Relaxed structures: R-3m Sb2Te3(0001) on Pna21 CdP2(100)

9 cells of Sb2Te3(0001) on 5 of CdP2(100), with [10-10] along [01-1]; the film is strained by +1.8% and −4.0% in the plane and +1.3% along its normal. The learned potential PET-MAD placed the film on the substrate, for up to three pairs of terminations. DFT then relaxed up to 6 Å on each side of the interface, with the rest of the substrate held and the rest of the film rigid, and the same atoms of each slab alone.

The interface (40 Cd, 80 P, 54 Sb and 81 Te atoms), relaxed in r2SCAN+rVV10:
255
Lattice="5.1701 5.4024 0 -15.5102 10.8047 0 0 0 64" pbc="T T F"
P -0.648 2.498 7.627
P -10.988 7.901 7.627
P -5.818 7.901 7.627
P -0.648 7.901 7.627
P -10.988 13.303 7.627
Cd -7.545 6.047 7.912
Cd -2.375 6.047 7.912
Cd 2.795 6.047 7.912
Cd -12.715 11.449 7.912
Cd -7.545 11.449 7.912
P -1.759 3.843 8.919
P 3.411 3.843 8.919
P -12.099 9.245 8.919
P -6.929 9.245 8.919
P -1.759 9.245 8.919
P 0.71 1.497 9.071
P -9.63 6.899 9.071
P -4.46 6.899 9.071
P 0.71 6.899 9.071
P -9.63 12.302 9.071
P -3.382 3.017 10.177
P 1.788 3.017 10.177
P -8.552 8.42 10.177
P -3.382 8.42 10.177
P -8.552 13.822 10.177
Cd -5.156 4.845 10.518
Cd 0.014 4.845 10.518
Cd -10.326 10.248 10.518
Cd -5.156 10.248 10.518
Cd -10.326 15.65 10.518
Cd -2.582 2.16 12.411
Cd -7.752 7.562 12.411
Cd -2.582 7.562 12.411
Cd -12.922 12.965 12.411
Cd -7.752 12.965 12.411
P -5.965 5.72 12.746
P -0.795 5.72 12.746
P 4.375 5.72 12.746
P -11.135 11.122 12.746
P -5.965 11.122 12.746
P -1.813 4.176 13.869
P 3.357 4.176 13.869
P -12.153 9.579 13.869
P -6.983 9.579 13.869
P -1.813 9.579 13.869
P 0.772 1.226 13.994
P -4.398 6.628 13.994
P 0.772 6.628 13.994
P -9.568 12.031 13.994
P -4.398 12.031 13.994
P -3.38 5.085 15.117
P 1.79 5.085 15.117
P -13.72 10.487 15.117
P -8.55 10.487 15.117
P -3.38 10.487 15.117
Cd 0.003 3.242 15.453
Cd -10.337 8.645 15.453
Cd -5.167 8.645 15.453
Cd 0.003 8.645 15.453
Cd -10.337 14.047 15.453
Cd -7.752 5.944 17.37
Cd -2.582 5.944 17.37
Cd 2.588 5.944 17.37
Cd -12.922 11.346 17.37
Cd -7.752 11.346 17.37
P -0.795 2.384 17.705
P -11.135 7.786 17.705
P -5.965 7.786 17.705
P -0.795 7.786 17.705
P -11.135 13.188 17.705
P -1.813 3.927 18.829
P 3.357 3.927 18.829
P -12.153 9.33 18.829
P -6.983 9.33 18.829
P -1.813 9.33 18.829
P 0.772 1.475 18.953
P -9.568 6.878 18.953
P -4.398 6.878 18.953
P 0.772 6.878 18.953
P -9.568 12.28 18.953
P -3.38 3.019 20.077
P 1.79 3.019 20.077
P -8.55 8.421 20.077
P -3.38 8.421 20.077
P -8.55 13.823 20.077
Cd -5.167 4.861 20.412
Cd 0.003 4.861 20.412
Cd -10.337 10.264 20.412
Cd -5.167 10.264 20.412
Cd -10.337 15.666 20.412
Cd -2.575 2.14 22.316
Cd -7.741 7.546 22.321
Cd -2.595 7.572 22.343
Cd -12.925 12.967 22.339
Cd -7.77 12.952 22.325
P -0.817 5.723 22.635
P -5.993 11.112 22.637
P -5.958 5.706 22.682
P 4.373 5.699 22.669
P -11.15 11.113 22.659
P -1.864 4.19 23.761
P 3.289 4.201 23.816
P -12.203 9.578 23.782
P -7.053 9.599 23.777
P -1.868 9.598 23.819
P 0.79 1.184 23.928
P -4.374 6.592 23.948
P 0.777 6.604 23.883
P -9.563 11.995 23.916
P -4.396 11.997 23.88
Cd 0.12 3.323 25.123
Cd -10.204 8.716 25.112
Cd 0.121 8.708 25.149
P -13.647 10.553 25.133
P -3.328 10.601 25.132
P -3.262 5.176 25.155
P 1.87 5.232 25.152
Cd -5.084 8.714 25.168
P -8.44 10.617 25.159
Cd -10.255 14.092 25.191
Te 3.918 5.257 27.888
Te -6.957 5.888 27.889
Te -2.989 7.125 27.87
Te -5.908 10.029 27.919
Te -12.725 11.945 27.862
Te -8.765 13.069 27.893
Te -0.203 4.002 28.015
Te 0.964 8.213 27.995
Te -9.973 8.803 28.049
Sb -9.281 15.462 29.546
Sb 2.25 3.443 29.642
Sb -4.694 5.292 29.634
Sb -3.532 9.454 29.564
Sb -1.778 2.21 29.75
Sb -0.718 6.516 29.719
Sb -7.499 8.223 29.688
Sb -10.461 11.348 29.671
Sb -6.42 12.47 29.776
Te 0.557 1.646 31.646
Te -5.182 7.654 31.639
Te -1.178 8.869 31.643
Te -10.929 13.676 31.633
Te -2.322 4.612 31.727
Te 1.667 5.847 31.716
Te -9.234 6.459 31.678
Te -12.09 9.442 31.676
Te -8.089 10.619 31.72
Sb -3.975 2.83 33.684
Sb 0.046 4.03 33.684
Sb 4.067 5.231 33.684
Sb -6.848 5.831 33.684
Sb -2.827 7.031 33.684
Sb -9.72 8.832 33.684
Sb -5.699 10.033 33.684
Sb -12.592 11.834 33.684
Sb -8.571 13.034 33.684
Te -1.647 2.227 35.406
Te 2.374 3.428 35.406
Te -4.52 5.229 35.406
Te -0.498 6.429 35.406
Te -7.392 8.23 35.406
Te -3.371 9.43 35.406
Te -14.285 10.031 35.406
Te -10.264 11.231 35.406
Te -6.243 12.432 35.406
Te 0.527 1.635 38.486
Te -2.345 4.636 38.486
Te 1.676 5.837 38.486
Te -9.239 6.437 38.486
Te -5.218 7.638 38.486
Te -1.196 8.838 38.486
Te -12.111 9.438 38.486
Te -8.09 10.639 38.486
Te -10.962 13.64 38.486
Sb -4.039 2.831 40.205
Sb -0.018 4.032 40.205
Sb 4.003 5.232 40.205
Sb -6.911 5.832 40.205
Sb -2.89 7.033 40.205
Sb -9.783 8.834 40.205
Sb -5.762 10.034 40.205
Sb -12.656 11.835 40.205
Sb -8.634 13.035 40.205
Te -1.708 2.23 42.2
Te 2.313 3.43 42.2
Te -4.58 5.231 42.2
Te -0.559 6.432 42.2
Te -7.452 8.232 42.2
Te -3.431 9.433 42.2
Te -14.346 10.033 42.2
Te -10.325 11.234 42.2
Te -6.303 12.434 42.2
Sb 0.62 1.629 44.195
Sb -2.252 4.63 44.195
Sb 1.769 5.831 44.195
Sb -9.146 6.431 44.195
Sb -5.124 7.632 44.195
Sb -1.103 8.832 44.195
Sb -12.018 9.433 44.195
Sb -7.997 10.633 44.195
Sb -10.869 13.634 44.195
Te -3.945 2.828 45.917
Te 0.076 4.028 45.917
Te 4.097 5.229 45.917
Te -6.817 5.829 45.917
Te -2.796 7.029 45.917
Te -9.69 8.83 45.917
Te -5.669 10.031 45.917
Te -12.562 11.832 45.917
Te -8.541 13.032 45.917
Te -1.771 2.235 48.997
Te 2.25 3.436 48.997
Te -4.643 5.236 48.997
Te -0.622 6.437 48.997
Te -7.515 8.238 48.997
Te -3.494 9.438 48.997
Te -14.409 10.039 48.997
Te -10.388 11.239 48.997
Te -6.366 12.44 48.997
Sb 0.557 1.631 50.716
Sb -2.316 4.632 50.716
Sb 1.706 5.832 50.716
Sb -9.209 6.433 50.716
Sb -5.188 7.633 50.716
Sb -1.167 8.834 50.716
Sb -12.081 9.434 50.716
Sb -8.06 10.634 50.716
Sb -10.932 13.636 50.716
Te -3.957 2.824 52.705
Te 0.064 4.024 52.705
Te 4.086 5.225 52.705
Te -6.829 5.825 52.705
Te -2.808 7.026 52.705
Te -9.701 8.826 52.705
Te -5.68 10.027 52.705
Te -12.573 11.828 52.705
Te -8.552 13.028 52.705
Sb -1.596 2.219 54.701
Sb 2.425 3.42 54.701
Sb -4.468 5.22 54.701
Sb -0.447 6.421 54.701
Sb -7.34 8.222 54.701
Sb -3.319 9.422 54.701
Sb -14.234 10.023 54.701
Sb -10.213 11.223 54.701
Sb -6.191 12.424 54.701
Te 0.751 1.617 56.413
Te -2.121 4.618 56.413
Te 1.9 5.818 56.413
Te -9.014 6.419 56.413
Te -4.993 7.619 56.413
Te -0.972 8.82 56.413
Te -11.887 9.42 56.413
Te -7.865 10.621 56.413
Te -10.738 13.622 56.413

The strained slab of R-3m Sb2Te3(0001) alone (54 Sb and 81 Te atoms), relaxed in r2SCAN+rVV10:
135
Lattice="5.1701 5.4024 0 -15.5102 10.8047 0 0 0 43.2" pbc="T T F"
Te -0.138 4.059 7.372
Te 3.883 5.259 7.372
Te -7.032 5.86 7.372
Te -3.01 7.06 7.372
Te 1.011 8.261 7.372
Te -9.904 8.861 7.372
Te -5.883 10.061 7.372
Te -12.776 11.862 7.372
Te -8.755 13.063 7.372
Sb -1.825 2.246 9.078
Sb 2.196 3.446 9.078
Sb -4.698 5.247 9.078
Sb -0.677 6.447 9.078
Sb -7.57 8.248 9.078
Sb -3.549 9.449 9.078
Sb -10.442 11.25 9.078
Sb -6.421 12.45 9.078
Sb -9.293 15.451 9.078
Te 0.542 1.643 11.083
Te -2.331 4.645 11.083
Te 1.691 5.845 11.083
Te -9.224 6.446 11.083
Te -5.203 7.646 11.083
Te -1.182 8.847 11.083
Te -12.096 9.447 11.083
Te -8.075 10.648 11.083
Te -10.947 13.649 11.083
Sb -3.976 2.833 13.084
Sb 0.045 4.033 13.084
Sb 4.066 5.234 13.084
Sb -6.849 5.834 13.084
Sb -2.828 7.034 13.084
Sb -9.721 8.835 13.084
Sb -5.7 10.036 13.084
Sb -12.593 11.836 13.084
Sb -8.572 13.037 13.084
Te -1.648 2.23 14.806
Te 2.373 3.431 14.806
Te -4.521 5.232 14.806
Te -0.499 6.432 14.806
Te -7.393 8.233 14.806
Te -3.372 9.433 14.806
Te -14.286 10.034 14.806
Te -10.265 11.234 14.806
Te -6.244 12.435 14.806
Te 0.526 1.638 17.886
Te -2.346 4.639 17.886
Te 1.675 5.84 17.886
Te -9.24 6.44 17.886
Te -5.218 7.64 17.886
Te -1.197 8.841 17.886
Te -12.112 9.441 17.886
Te -8.091 10.642 17.886
Te -10.963 13.643 17.886
Sb -4.04 2.834 19.605
Sb -0.019 4.034 19.605
Sb 4.003 5.235 19.605
Sb -6.912 5.835 19.605
Sb -2.891 7.036 19.605
Sb -9.784 8.836 19.605
Sb -5.763 10.037 19.605
Sb -12.656 11.838 19.605
Sb -8.635 13.038 19.605
Te -1.709 2.233 21.6
Te 2.312 3.433 21.6
Te -4.581 5.234 21.6
Te -0.56 6.434 21.6
Te -7.453 8.235 21.6
Te -3.432 9.436 21.6
Te -14.347 10.036 21.6
Te -10.326 11.237 21.6
Te -6.304 12.437 21.6
Sb 0.619 1.632 23.595
Sb -2.253 4.633 23.595
Sb 1.768 5.834 23.595
Sb -9.146 6.434 23.595
Sb -5.125 7.635 23.595
Sb -1.104 8.835 23.595
Sb -12.019 9.435 23.595
Sb -7.997 10.636 23.595
Sb -10.87 13.637 23.595
Te -3.946 2.83 25.317
Te 0.075 4.031 25.317
Te 4.096 5.231 25.317
Te -6.818 5.832 25.317
Te -2.797 7.032 25.317
Te -9.691 8.833 25.317
Te -5.669 10.034 25.317
Te -12.563 11.834 25.317
Te -8.542 13.035 25.317
Te -1.772 2.238 28.397
Te 2.249 3.438 28.397
Te -4.644 5.239 28.397
Te -0.623 6.44 28.397
Te -7.516 8.241 28.397
Te -3.495 9.441 28.397
Te -14.41 10.041 28.397
Te -10.389 11.242 28.397
Te -6.367 12.443 28.397
Sb 0.556 1.633 30.116
Sb -2.316 4.635 30.116
Sb 1.705 5.835 30.116
Sb -9.21 6.436 30.116
Sb -5.189 7.636 30.116
Sb -1.167 8.836 30.116
Sb -12.082 9.437 30.116
Sb -8.061 10.637 30.116
Sb -10.933 13.639 30.116
Te -3.958 2.827 32.105
Te 0.063 4.027 32.105
Te 4.085 5.228 32.105
Te -6.83 5.828 32.105
Te -2.809 7.029 32.105
Te -9.702 8.829 32.105
Te -5.681 10.03 32.105
Te -12.574 11.831 32.105
Te -8.553 13.031 32.105
Sb -1.597 2.222 34.101
Sb 2.425 3.422 34.101
Sb -4.469 5.223 34.101
Sb -0.448 6.424 34.101
Sb -7.341 8.225 34.101
Sb -3.32 9.425 34.101
Sb -14.235 10.025 34.101
Sb -10.213 11.226 34.101
Sb -6.192 12.427 34.101
Te 0.75 1.619 35.813
Te -2.122 4.621 35.813
Te 1.899 5.821 35.813
Te -9.015 6.422 35.813
Te -4.994 7.622 35.813
Te -0.973 8.823 35.813
Te -11.888 9.423 35.813
Te -7.866 10.623 35.813
Te -10.739 13.625 35.813
